Relaxed point defects in Mg5Li2N4 (I-42m)

Each is one defect in a periodic cell, named by the atoms that it adds and removes. Nearby atoms may have rearranged, and its site needn't be the most stable one. Unless it was free, the lattice is the bulk crystal's, which may come from another functional.

N in place of one Li atom (Li15Mg40N33, charge +3, atomic moments summing to 0.7 μB), loosely relaxed in r2SCAN:
88
Lattice="-10.1025 0 0 0 -10.1025 0 -5.0512 -5.0512 9.7182" pbc="T T T"
Mg -5.08 -7.555 0.031
Mg -7.552 -5.105 0.044
Mg -7.61 -2.613 0.017
Mg -0.02 -2.647 0.005
Mg -7.634 -7.612 0.101
Mg -2.527 -7.584 0.052
N -3.72 -3.694 1.235
N -6.408 -1.373 1.235
N -1.382 -1.382 1.239
N -3.685 -8.726 1.288
N -6.447 -6.454 1.294
N -8.75 -3.754 1.26
N -9.161 -8.432 1.514
N -1.019 -6.891 1.541
Mg -10.039 -10.302 1.988
Mg -5.041 -10.105 2.106
N -10.339 -7.924 2.174
Mg -5.074 -5.061 2.162
Mg -9.968 -5.18 2.25
Li -7.524 -10.106 2.44
Li -2.527 -10.147 2.417
Li -5.134 -7.593 2.433
Li -2.53 -5.012 2.424
Li -10.129 -2.67 2.423
Li -5.064 -2.539 2.408
Li -7.534 -5.006 2.502
Mg -2.533 -2.55 2.718
Mg -7.588 -2.531 2.738
Mg -2.644 -7.61 2.842
Mg -7.612 -7.456 2.898
N -10.953 -8.677 3.228
N -3.903 -11.274 3.587
N -8.965 -11.249 3.551
N -6.273 -8.929 3.578
N -3.894 -6.201 3.609
N -11.267 -3.915 3.575
N -6.192 -3.852 3.616
N -8.798 -6.047 3.756
Mg -10.152 -10.013 4.739
Mg -10.072 -12.574 4.846
Mg -7.633 -10.126 4.83
Mg -5.13 -10.067 4.811
Mg -9.925 -7.439 4.777
Mg -12.605 -5.039 4.824
Mg -5.087 -2.518 4.824
Mg -5.076 -7.552 4.871
Mg -10.082 -4.97 4.91
Mg -5.03 -5.032 4.886
Mg -7.543 -4.921 4.922
Mg -2.742 -10.515 5.075
N -8.965 -8.918 6.033
N -11.257 -11.259 6.064
N -6.236 -11.262 6.079
N -3.874 -8.978 6.069
N -11.258 -6.207 6.083
N -6.19 -6.197 6.141
N -3.858 -3.857 6.101
N -8.948 -3.802 6.154
Mg -12.611 -7.592 6.946
Mg -7.596 -7.549 6.946
Mg -7.564 -12.611 7.016
Mg -12.609 -12.66 7.061
Li -5.028 -12.645 7.186
Li -7.518 -10.093 7.199
Li -10.123 -7.563 7.236
Li -12.673 -5.064 7.185
Li -10.064 -12.618 7.299
Li -5.056 -7.552 7.295
Li -7.555 -5.047 7.313
Li -12.63 -10.055 7.379
Mg -10.13 -10.084 7.485
Mg -5.063 -10.115 7.564
Mg -5.043 -5.054 7.621
Mg -10.065 -5.029 7.566
N -11.471 -13.787 8.529
N -6.412 -13.764 8.483
N -13.782 -11.48 8.475
N -8.769 -11.467 8.497
N -11.459 -8.769 8.469
N -6.47 -8.783 8.467
N -13.77 -6.425 8.494
N -8.753 -6.393 8.467
Mg -5.066 -12.581 9.544
Mg -7.984 -9.912 9.491
Mg -12.281 -5.268 9.489
Mg -7.596 -15.131 9.715
Mg -10.116 -7.587 9.678
Mg -7.576 -7.527 9.71

N in place of one Li atom (Li15Mg40N33, charge -1, atomic moments summing to 0.7 μB), loosely relaxed in r2SCAN:
88
Lattice="-10.1025 0 0 0 -10.1025 0 -5.0512 -5.0512 9.7182" pbc="T T T"
Mg -2.558 -10.101 0.025
Mg -5.08 -7.543 0.021
Mg -7.577 -5.118 0.033
Mg -7.598 -2.598 0.006
Mg -10.11 -2.489 0.037
Mg -2.538 -2.53 0.011
Mg -7.631 -7.67 0.122
Mg -2.557 -7.586 0.092
Mg -10.158 -7.44 0.133
Mg -2.545 -5.044 0.056
N -8.834 -9.301 0.855
N -3.713 -3.703 1.238
N -6.374 -1.398 1.195
N -3.757 -8.753 1.277
N -6.399 -6.421 1.292
N -8.759 -3.656 1.277
N -1.416 -1.384 1.268
N -1.407 -6.402 1.4
N -8.915 -8.214 1.753
Mg -5.107 -10.122 2.138
Mg -10.224 -10.169 2.186
Mg -10.099 -4.964 2.169
Mg -5.056 -5.045 2.151
Li -2.622 -10.142 2.45
Li -7.714 -9.968 2.44
Li -5.098 -7.603 2.434
Li -5.062 -2.537 2.37
Li -2.531 -5.091 2.496
Li -7.593 -4.911 2.456
Li -10.12 -2.527 2.478
Mg -2.559 -2.544 2.737
Mg -7.576 -2.436 2.732
Mg -2.673 -7.639 2.79
Mg -7.46 -7.34 2.979
Mg -10.186 -7.481 3.186
N -3.935 -11.282 3.619
N -8.973 -11.208 3.634
N -11.44 -9.047 3.568
N -6.23 -8.915 3.637
N -8.856 -5.979 3.615
N -11.291 -3.863 3.65
N -6.215 -3.831 3.631
N -3.928 -6.201 3.656
Mg -10.125 -12.568 4.901
Mg -5.058 -12.608 4.88
Mg -7.607 -10.152 4.919
Mg -2.553 -10.185 4.873
Mg -5.073 -10.091 4.885
Mg -10.13 -9.883 4.928
Mg -5.03 -7.557 4.916
Mg -10.12 -5.132 4.942
Mg -12.641 -4.977 4.907
Mg -5.077 -5.031 4.912
Mg -7.609 -4.879 4.888
N -11.284 -11.237 6.149
N -3.89 -8.946 6.125
N -6.231 -6.197 6.138
N -6.203 -11.283 6.15
N -8.814 -9.052 6.223
N -11.391 -6.065 6.21
N -8.949 -3.838 6.165
N -3.916 -3.843 6.155
Li -10.068 -7.526 6.667
Mg -12.615 -7.552 6.989
Mg -7.57 -7.596 7.001
Mg -12.634 -12.601 7.068
Mg -7.579 -12.612 7.071
Li -10.097 -12.611 7.322
Li -12.584 -10.064 7.31
Li -7.53 -10.104 7.343
Li -5.031 -7.577 7.338
Li -7.589 -5.075 7.312
Li -12.697 -5.016 7.257
Li -5.05 -12.636 7.359
Mg -10.056 -10.075 7.63
Mg -5.026 -10.1 7.626
Mg -10.117 -5.038 7.617
Mg -5.054 -5.035 7.688
N -11.442 -13.761 8.524
N -11.508 -8.806 8.487
N -6.386 -8.756 8.532
N -13.793 -6.46 8.459
N -8.71 -6.387 8.464
N -6.416 -13.765 8.57
N -13.82 -11.489 8.572
N -8.734 -11.462 8.553
Mg -10.111 -7.602 9.554
Mg -12.423 -5.204 9.565

N in place of one Li atom (Li15Mg40N33, charge -3, atomic moments summing to 0.8 μB), loosely relaxed in r2SCAN:
88
Lattice="-10.1025 0 0 0 -10.1025 0 -5.0512 -5.0512 9.7182" pbc="T T T"
Mg -7.563 -5.099 0.045
Mg -10.081 -7.439 1.118
N -1.709 -6.298 1.141
N -8.645 -8.944 1.238
N -3.736 -8.776 1.223
N -8.758 -3.666 1.241
N -3.775 -3.663 1.18
N -6.395 -1.408 1.24
N -1.403 -1.379 1.163
N -6.454 -6.46 1.261
Mg -10.424 -4.891 1.817
Mg -10.128 -10.129 2.096
Mg -5.201 -5.026 2.144
Mg -5.076 -10.119 2.153
Li -7.597 -10.182 2.394
Li -2.555 -10.106 2.415
Li -5.091 -7.572 2.419
Li -2.728 -5.078 2.369
Li -10.077 -2.513 2.438
Li -7.993 -5.318 2.544
Li -5.053 -2.515 2.467
Mg -2.549 -2.524 2.616
Mg -2.493 -7.561 2.672
Mg -7.56 -2.593 2.719
Mg -7.69 -7.648 2.834
N -9.651 -6.44 2.792
N -11.284 -3.846 3.527
N -8.958 -11.337 3.585
N -3.899 -11.293 3.617
N -11.373 -9.098 3.561
N -6.227 -9.002 3.635
N -3.888 -6.226 3.59
N -6.12 -3.798 3.689
Mg -10.139 -7.616 4.452
N -8.216 -6.45 4.477
Mg -9.888 -5.203 4.58
Mg -7.606 -10.252 4.839
Mg -10.144 -10.163 4.818
Mg -2.558 -10.168 4.841
Mg -12.497 -5.033 4.806
Mg -10.196 -2.594 4.843
Mg -5.075 -10.112 4.882
Mg -4.985 -7.571 4.85
Mg -4.928 -5.059 4.878
Mg -4.976 -12.626 4.986
Mg -7.378 -4.759 5.03
N -8.946 -9.072 6.036
N -11.243 -6.239 5.974
N -8.973 -3.813 6.027
N -11.308 -11.3 6.083
N -6.21 -11.274 6.147
N -3.875 -8.964 6.094
N -3.792 -3.893 6.119
Mg -7.704 -7.416 6.181
N -6.007 -6.195 6.191
Mg -12.626 -7.566 6.931
Mg -12.644 -12.61 7.016
Mg -7.616 -12.616 6.967
Li -10.057 -7.602 7.121
Li -7.507 -9.952 7.249
Li -12.624 -5.04 7.246
Li -10.125 -12.63 7.267
Li -12.619 -10.079 7.3
Li -5.163 -7.623 7.292
Li -7.521 -5.198 7.36
Mg -10.098 -5.051 7.412
Mg -10.112 -10.131 7.524
Mg -5.019 -10.138 7.648
Mg -5.014 -5.05 7.632
Li -5.101 -12.634 7.759
N -6.541 -13.903 8.396
N -11.461 -13.823 8.438
N -8.829 -11.508 8.414
N -11.456 -8.763 8.44
N -8.812 -6.396 8.39
N -13.716 -11.414 8.483
N -13.741 -6.427 8.464
N -6.34 -8.837 8.551
Mg -7.58 -7.593 9.493
Mg -7.555 -12.651 9.619
Mg -12.718 -12.697 9.713
Mg -10.138 -12.66 9.704
Mg -7.793 -10.119 9.652
Mg -12.623 -7.619 9.692
Mg -10.113 -7.544 9.659
Mg -5.046 -7.541 9.697
Mg -12.55 -5.109 9.691
Mg -7.683 -5.062 9.698

N in place of one Mg atom (Li16Mg39N33, charge +1), loosely relaxed in r2SCAN:
88
Lattice="-10.1025 0 0 0 -10.1025 0 -5.0512 -5.0512 9.7182" pbc="T T T"
Mg -2.475 -7.642 0.013
Mg -5.024 -7.534 0.015
Mg -2.578 -5.093 0.019
Mg -7.534 -5.023 0.014
Mg -5.095 -2.579 0.019
Mg -7.641 -2.475 0.011
Mg -7.339 -10.064 0.067
Mg -10.066 -7.338 0.067
Mg -0.058 -2.771 0.058
Mg -2.771 -0.054 0.058
Mg -10.105 -10.105 0.42
N -1.394 -1.392 1.116
N -8.723 -8.723 1.165
N -6.404 -6.403 1.24
N -3.706 -3.705 1.244
N -3.693 -8.739 1.308
N -1.378 -6.426 1.322
N -8.739 -3.693 1.306
N -6.427 -1.378 1.322
Mg -5.056 -5.054 2.102
Mg -5.053 -10.106 2.208
Mg -10.108 -5.05 2.208
Li -2.266 -10.202 2.439
Li -7.822 -10.001 2.442
Li -9.999 -7.817 2.443
Li -10.199 -2.263 2.438
Li -5.069 -7.584 2.453
Li -7.582 -5.075 2.452
Li -2.531 -5.041 2.456
Li -5.036 -2.532 2.456
Mg -7.541 -7.542 2.705
Mg -2.598 -7.534 2.695
Mg -7.531 -2.601 2.69
Mg -2.549 -2.55 2.698
N -3.847 -11.28 3.633
N -6.245 -8.919 3.636
N -8.918 -6.244 3.636
N -3.89 -6.219 3.618
N -6.22 -3.89 3.617
N -11.279 -3.846 3.633
N -9.211 -10.903 3.675
N -10.495 -10.487 3.657
N -10.905 -9.203 3.675
Mg -5.055 -5.055 4.825
Mg -5.05 -12.627 4.89
Mg -10.327 -12.461 4.943
Mg -12.461 -10.33 4.943
Mg -5.044 -10.104 4.862
Mg -7.726 -9.881 4.94
Mg -9.878 -7.723 4.941
Mg -5.053 -7.581 4.892
Mg -7.58 -5.051 4.891
Mg -12.626 -5.048 4.89
Mg -10.103 -5.046 4.861
N -6.246 -11.27 6.091
N -3.864 -8.937 6.102
N -11.271 -6.245 6.092
N -6.202 -6.202 6.118
N -8.937 -3.865 6.103
N -3.909 -3.908 6.118
N -11.357 -11.359 6.319
N -8.858 -8.859 6.287
Mg -7.663 -12.547 6.918
Mg -12.548 -7.661 6.917
Mg -12.682 -12.679 7.041
Mg -7.536 -7.535 7.027
Li -10.159 -12.647 7.346
Li -12.647 -10.158 7.346
Li -7.57 -10.057 7.344
Li -10.056 -7.571 7.345
Li -5.088 -12.657 7.359
Mg -10.107 -10.107 7.418
Li -5.02 -7.566 7.356
Li -12.655 -5.088 7.36
Li -7.564 -5.021 7.354
Mg -5.057 -5.057 7.478
Mg -5.056 -10.108 7.555
Mg -10.109 -5.056 7.556
N -11.425 -13.818 8.503
N -8.706 -11.506 8.488
N -13.818 -11.424 8.502
N -6.402 -8.798 8.493
N -11.506 -8.705 8.485
N -8.798 -6.403 8.493
N -6.288 -13.919 8.671
N -13.921 -6.287 8.672
Mg -12.611 -12.612 9.685
Mg -7.611 -7.614 9.667

N in place of one Mg atom (Li16Mg39N33, charge +3), loosely relaxed in r2SCAN:
88
Lattice="-10.1025 0 0 0 -10.1025 0 -5.0512 -5.0512 9.7182" pbc="T T T"
Mg -7.356 -10.07 0.035
Mg -5.033 -7.519 0.031
Mg -10.073 -7.353 0.035
Mg -2.596 -5.084 0.032
Mg -7.521 -5.03 0.031
Mg -0.047 -2.759 0.034
Mg -5.086 -2.593 0.032
Mg -2.546 -2.546 -0.001
Mg -2.762 -0.045 0.035
Mg -10.11 -10.107 0.436
N -8.74 -8.738 1.215
N -1.376 -1.375 1.216
N -3.691 -8.737 1.304
N -6.418 -6.416 1.271
N -1.38 -6.425 1.307
N -8.738 -3.689 1.304
N -3.7 -3.698 1.272
N -6.428 -1.378 1.307
Mg -5.059 -5.057 2.121
Mg -5.059 -10.108 2.169
Mg -10.11 -5.057 2.169
Li -2.471 -10.185 2.402
Li -7.646 -10.037 2.403
Li -10.034 -7.646 2.403
Li -10.183 -2.473 2.402
Li -5.138 -7.588 2.461
Li -7.586 -5.142 2.461
Li -2.529 -4.978 2.462
Li -4.974 -2.53 2.463
Mg -2.691 -7.426 2.589
Mg -7.425 -2.692 2.589
Mg -7.574 -7.575 2.717
Mg -2.542 -2.542 2.717
N -3.846 -11.271 3.627
N -10.108 -10.112 3.598
N -6.27 -8.948 3.625
N -8.947 -6.27 3.626
N -3.906 -6.21 3.621
N -6.21 -3.906 3.621
N -11.271 -3.845 3.626
N -9.272 -10.942 3.67
N -10.943 -9.28 3.67
Mg -5.058 -10.109 4.831
Mg -10.109 -5.059 4.83
Mg -5.057 -5.058 4.833
Mg -5.069 -12.64 4.891
Mg -5.049 -7.579 4.89
Mg -12.641 -5.066 4.891
Mg -7.579 -5.046 4.891
Mg -10.388 -12.625 5.042
Mg -12.625 -10.388 5.042
Mg -7.592 -9.828 5.043
Mg -9.828 -7.591 5.043
N -6.256 -11.253 6.08
N -3.859 -8.964 6.078
N -11.254 -6.256 6.079
N -6.206 -6.206 6.117
N -8.964 -3.858 6.077
N -3.909 -3.908 6.117
N -11.358 -11.359 6.261
N -8.859 -8.859 6.263
Mg -7.678 -12.54 6.889
Mg -12.541 -7.677 6.886
Mg -12.687 -12.686 7.071
Mg -7.531 -7.53 7.07
Li -5.093 -12.66 7.345
Li -5.021 -7.559 7.345
Li -12.659 -5.094 7.346
Li -7.557 -5.023 7.344
Li -10.151 -12.632 7.391
Li -12.631 -10.153 7.391
Mg -10.109 -10.109 7.393
Li -7.585 -10.067 7.391
Li -10.066 -7.586 7.392
Mg -5.057 -5.057 7.476
Mg -5.058 -10.109 7.563
Mg -10.109 -5.058 7.563
N -11.427 -13.807 8.503
N -8.723 -11.495 8.47
N -13.806 -11.426 8.504
N -6.412 -8.789 8.503
N -11.496 -8.722 8.468
N -8.791 -6.413 8.503
N -6.284 -13.935 8.678
N -13.936 -6.283 8.68
Mg -7.535 -12.682 9.682
Mg -12.62 -12.621 9.716
Mg -12.682 -7.535 9.681

N in place of one Mg atom (Li16Mg39N33, charge -1, atomic moments summing to 1.3 μB), loosely relaxed in r2SCAN:
88
Lattice="-10.1025 0 0 0 -10.1025 0 -5.0512 -5.0512 9.7182" pbc="T T T"
Mg -7.601 -7.615 0.034
Mg -2.589 -5.081 0
Mg -2.517 -2.557 0.04
Mg -10.094 -2.488 0.022
Mg -2.501 -0.03 0.012
N -3.746 -8.769 1.196
N -6.428 -6.431 1.225
N -1.407 -6.411 1.188
N -8.741 -3.724 1.182
N -3.721 -3.719 1.221
N -6.397 -1.4 1.19
N -8.78 -8.772 1.258
N -1.369 -1.37 1.261
Mg -5.076 -10.137 2.108
Mg -10.138 -5.055 2.071
Mg -5.085 -5.075 2.112
Mg -10.129 -10.108 2.345
Li -10.184 -7.59 2.317
Li -7.598 -10.157 2.4
Li -2.586 -10.06 2.436
Li -5.162 -7.606 2.41
Li -7.628 -5.101 2.398
Li -2.553 -5.025 2.415
Li -10.08 -2.563 2.446
Li -5.042 -2.555 2.386
Mg -2.633 -7.56 2.64
Mg -7.566 -2.587 2.664
Mg -2.529 -2.501 2.735
Mg -7.678 -7.63 2.795
N -8.868 -11.347 3.501
N -11.401 -8.857 3.467
N -9.012 -6.16 3.536
N -3.899 -11.291 3.581
N -6.244 -8.973 3.625
N -3.926 -6.215 3.588
N -11.317 -3.859 3.573
N -6.231 -3.92 3.59
Mg -10.442 -7.5 4.632
Mg -7.658 -10.307 4.794
Mg -5.05 -7.597 4.85
Mg -7.616 -5.095 4.838
Mg -5.077 -5.066 4.845
Mg -2.555 -5.011 4.834
Mg -10.118 -4.922 4.832
Mg -5.051 -2.539 4.824
Mg -10.114 -12.285 4.854
Mg -12.339 -10.087 4.855
Mg -4.995 -10.12 4.865
N -8.892 -8.265 5.667
N -6.201 -11.32 6.107
N -3.874 -8.935 6.12
N -11.321 -6.179 6.066
N -6.2 -6.229 6.104
N -8.928 -3.905 6.13
N -3.914 -3.9 6.094
N -11.332 -11.324 6.219
N -8.709 -9.303 6.421
Mg -12.668 -12.657 7.008
Mg -7.587 -12.682 6.967
Mg -12.626 -7.581 6.954
Mg -7.454 -7.527 7.089
Li -10.144 -12.726 7.25
Li -12.653 -10.134 7.245
Li -10.089 -7.541 7.189
Li -5.071 -12.639 7.262
Li -4.98 -7.595 7.295
Li -12.632 -5.069 7.274
Li -7.584 -5.046 7.286
Li -7.43 -10.267 7.365
Mg -10.185 -10.261 7.596
Mg -5.016 -10.107 7.612
Mg -10.111 -5.076 7.592
Mg -5.05 -5.065 7.573
N -11.445 -8.759 8.409
N -11.498 -13.844 8.481
N -6.419 -13.831 8.456
N -13.821 -11.5 8.488
N -8.758 -11.521 8.467
N -6.388 -8.755 8.495
N -13.794 -6.429 8.453
N -8.724 -6.449 8.459
Mg -10.128 -12.677 9.694
Mg -7.598 -12.666 9.681
Mg -5.074 -12.677 9.686
Mg -12.642 -10.138 9.691
Mg -12.617 -7.612 9.67
Mg -10.098 -7.616 9.665
Mg -12.671 -5.084 9.716

N in place of one Mg atom (Li16Mg39N33, charge -3), loosely relaxed in r2SCAN:
88
Lattice="-10.1025 0 0 0 -10.1025 0 -5.0512 -5.0512 9.7182" pbc="T T T"
Mg -7.647 -7.598 0.007
Mg -4.985 -7.55 0.021
Mg -2.286 -7.58 0.002
Mg -7.476 -5.061 0.001
Mg -2.62 -5.049 0.049
Mg -10.099 -2.587 0.039
Mg -7.569 -2.54 0.016
Mg -7.477 -10.1 0.076
Li -10.012 -7.284 0.666
N -1.393 -1.38 1.231
N -3.685 -8.735 1.258
N -6.363 -6.387 1.268
N -1.508 -6.203 1.328
N -8.71 -3.704 1.273
N -3.719 -3.661 1.28
N -6.363 -1.417 1.272
N -8.465 -8.834 1.365
Mg -10.298 -9.697 1.528
Mg -5.083 -10.086 2.179
Mg -10.126 -5.042 2.193
Mg -5.043 -5.036 2.21
Li -2.523 -10.073 2.45
Li -7.588 -5.107 2.437
Li -7.701 -10.181 2.499
Li -5.04 -7.57 2.454
Li -2.538 -4.978 2.465
Li -5.023 -2.512 2.51
Li -10.054 -2.293 2.469
Mg -2.449 -7.508 2.715
Mg -7.603 -7.62 2.756
Mg -7.532 -2.579 2.778
Mg -2.508 -2.497 2.755
N -11.347 -8.986 3.578
N -8.866 -6.141 3.643
N -3.888 -11.28 3.677
N -6.173 -8.938 3.686
N -3.885 -6.197 3.671
N -11.281 -3.855 3.681
N -6.177 -3.887 3.706
N -8.814 -11.398 3.752
Mg -10.1 -7.599 4.589
Mg -10.082 -10.133 4.68
Mg -12.617 -10.082 4.875
Mg -7.56 -10.134 4.906
Mg -5.031 -10.106 4.919
Mg -5.029 -7.582 4.877
Mg -10.092 -5.072 4.884
Mg -12.623 -5.035 4.899
Mg -7.564 -5.037 4.871
Mg -10.071 -2.547 4.899
Mg -5.035 -5.066 4.967
Mg -5.045 -12.632 5.057
N -8.938 -8.928 6.009
N -11.24 -11.262 6.073
N -3.862 -8.919 6.13
N -6.216 -6.269 6.127
N -11.285 -6.222 6.086
N -8.968 -3.914 6.12
N -6.21 -11.235 6.184
N -3.874 -3.907 6.204
Mg -7.615 -12.636 6.93
Mg -12.626 -12.579 6.992
Mg -12.617 -7.562 6.994
Mg -7.582 -7.632 6.951
Li -10.102 -7.58 7.176
Li -7.66 -5.183 7.236
Li -10.105 -12.647 7.322
Li -12.584 -10.061 7.308
Li -5.048 -7.584 7.31
Li -12.685 -5.017 7.343
Li -7.5 -10.146 7.352
Mg -10.065 -10.091 7.479
Mg -4.993 -10.119 7.645
Mg -10.132 -5.065 7.588
Mg -5.102 -5.052 7.775
Li -4.984 -12.693 7.901
N -6.802 -13.988 8.243
N -13.632 -11.344 8.45
N -8.802 -6.476 8.448
N -11.439 -13.789 8.476
N -8.721 -11.437 8.455
N -6.416 -8.752 8.477
N -11.422 -8.736 8.456
N -13.78 -6.455 8.498
N -5.668 -13.839 9.346
Mg -10.098 -7.616 9.714
Mg -7.583 -7.579 9.707
Mg -7.726 -5.048 9.688

N in place of one Mg atom (Li16Mg39N33, charge -5), relaxed in r2SCAN:
88
Lattice="-10.1025 0 0 0 -10.1025 0 -5.0512 -5.0512 9.7182" pbc="T T T"
N -10.107 -8.39 0.026
Mg -7.589 -2.394 0.017
Mg -8.247 -7.67 0.058
Mg -2.766 -5.063 0.089
Mg -6.721 -9.889 0.268
N -8.695 -3.695 1.235
N -1.2 -1.405 1.22
N -3.838 -8.714 1.325
N -6.351 -6.3 1.329
N -3.705 -3.604 1.314
N -6.217 -1.496 1.33
Mg -9.779 -9.867 1.394
N -1.658 -6.174 1.394
N -7.944 -9.033 1.513
Li -10.264 -7.502 1.862
Mg -10.223 -4.97 2.019
Li -2.16 -9.916 2.072
Li -7.72 -5.223 2.27
Mg -4.932 -10.124 2.403
Li -5.133 -7.607 2.408
Mg -5.084 -5.02 2.369
Li -9.97 -2.33 2.419
Li -2.585 -4.906 2.519
Li -4.956 -2.524 2.516
Li -7.431 -10.371 2.589
Mg -2.624 -7.449 2.727
Mg -2.454 -2.417 2.729
Mg -7.491 -2.68 2.793
Mg -7.513 -7.7 2.871
N -11.312 -8.875 3.477
N -8.969 -6.227 3.459
N -11.314 -3.823 3.601
N -8.753 -11.432 3.716
N -3.869 -11.32 3.757
N -6.115 -9.009 3.813
N -3.936 -6.155 3.782
N -6.157 -3.879 3.806
Mg -10.055 -10.122 4.513
Mg -10.154 -7.596 4.647
Mg -2.489 -10.028 4.736
Mg -10.15 -5.08 4.665
Mg -7.608 -5.115 4.753
Mg -10.105 -2.547 4.834
Mg -5.048 -7.599 4.875
Mg -7.542 -10.163 4.954
Mg -4.997 -10.133 5.046
Mg -12.662 -4.975 4.969
Mg -4.993 -12.647 5.057
Mg -5.095 -5.069 5.223
N -11.216 -11.207 5.933
N -8.996 -8.934 5.911
N -11.281 -6.274 5.947
N -9.036 -3.954 5.902
N -6.406 -6.391 5.984
N -3.831 -8.88 6.104
N -6.185 -11.279 6.249
N -3.824 -3.812 6.22
Mg -7.633 -12.753 6.844
Mg -7.663 -7.732 6.913
Mg -12.527 -12.502 6.985
Mg -12.699 -7.469 6.975
Li -7.708 -5.317 7.124
Li -12.571 -9.961 7.194
Li -10.195 -7.581 7.193
Li -10.014 -12.666 7.307
Li -5.185 -7.382 7.292
Mg -10.227 -5.079 7.304
Li -7.437 -10.274 7.44
Mg -10.073 -10.076 7.352
Li -13.012 -4.864 7.633
Mg -4.937 -10.036 7.691
Li -4.894 -12.593 7.854
N -7.19 -14.085 8.204
N -13.498 -11.236 8.322
N -11.315 -13.771 8.386
N -8.8 -11.358 8.385
N -11.448 -8.659 8.398
N -8.937 -6.544 8.38
Mg -5.39 -4.854 8.44
N -6.462 -8.747 8.474
N -13.951 -6.468 8.484
Mg -8.449 -14.928 9.434
Mg -12.389 -10.119 9.622
Mg -6.914 -12.717 9.667
Mg -10.108 -12.407 9.716
Mg -10.104 -7.719 9.715
Mg -5.052 -7.723 9.715
Mg -7.563 -7.439 9.693

N in place of one Mg atom (Li16Mg39N33, charge +2, atomic moments summing to 0.7 μB), loosely relaxed in r2SCAN:
88
Lattice="-10.1025 0 0 0 -10.1025 0 -5.0512 -5.0512 9.7182" pbc="T T T"
Mg -5.026 -7.525 0.022
Mg -2.589 -5.089 0.023
Mg -7.528 -5.024 0.022
Mg -5.09 -2.586 0.023
Mg -7.341 -10.061 0.056
Mg -10.063 -7.337 0.057
Mg -0.054 -2.772 0.052
Mg -2.775 -0.053 0.052
Mg -10.103 -10.102 0.435
N -8.729 -8.729 1.191
N -1.383 -1.382 1.159
N -3.692 -8.732 1.306
N -6.412 -6.411 1.256
N -1.381 -6.423 1.315
N -8.733 -3.69 1.306
N -3.703 -3.702 1.258
N -6.425 -1.38 1.316
Mg -5.058 -5.056 2.117
Mg -5.048 -10.108 2.196
Mg -10.109 -5.046 2.196
Li -2.338 -10.18 2.43
Li -7.733 -10.028 2.43
Li -10.025 -7.734 2.43
Li -10.178 -2.337 2.43
Li -5.113 -7.585 2.456
Li -7.583 -5.118 2.456
Li -2.527 -5.005 2.459
Li -5 -2.528 2.46
Mg -2.65 -7.473 2.636
Mg -7.472 -2.652 2.635
Mg -7.564 -7.565 2.712
Mg -2.546 -2.546 2.707
N -3.839 -11.276 3.635
N -10.365 -10.368 3.623
N -6.259 -8.932 3.632
N -8.932 -6.26 3.633
N -3.895 -6.216 3.618
N -6.215 -3.896 3.617
N -11.275 -3.839 3.634
N -9.227 -10.913 3.695
N -10.913 -9.23 3.696
Mg -5.055 -10.108 4.846
Mg -10.108 -5.057 4.846
Mg -5.056 -5.057 4.823
Mg -5.056 -12.632 4.891
Mg -5.054 -7.58 4.889
Mg -12.633 -5.052 4.891
Mg -7.58 -5.051 4.889
Mg -10.332 -12.546 4.993
Mg -12.544 -10.331 4.992
Mg -7.673 -9.871 4.977
Mg -9.873 -7.674 4.977
N -6.252 -11.262 6.085
N -3.862 -8.95 6.088
N -11.264 -6.252 6.086
N -6.201 -6.2 6.116
N -8.951 -3.862 6.088
N -3.913 -3.912 6.116
N -11.36 -11.361 6.28
N -8.859 -8.859 6.271
Mg -7.665 -12.549 6.906
Mg -12.552 -7.663 6.905
Mg -12.686 -12.684 7.047
Mg -7.533 -7.531 7.039
Li -5.089 -12.66 7.355
Li -10.157 -12.641 7.366
Li -12.639 -10.157 7.366
Mg -10.109 -10.109 7.397
Li -7.574 -10.065 7.359
Li -10.065 -7.575 7.359
Li -5.023 -7.561 7.351
Li -12.657 -5.089 7.355
Li -7.558 -5.023 7.351
Mg -5.056 -5.057 7.474
Mg -5.057 -10.109 7.561
Mg -10.109 -5.057 7.561
N -11.426 -13.81 8.5
N -8.715 -11.499 8.472
N -13.809 -11.424 8.5
N -6.411 -8.792 8.494
N -11.5 -8.714 8.471
N -8.793 -6.412 8.493
N -6.279 -13.934 8.685
N -13.934 -6.279 8.685
Mg -7.532 -12.684 9.703
Mg -12.615 -12.615 9.698
Mg -7.607 -7.607 9.692
Mg -12.684 -7.532 9.703
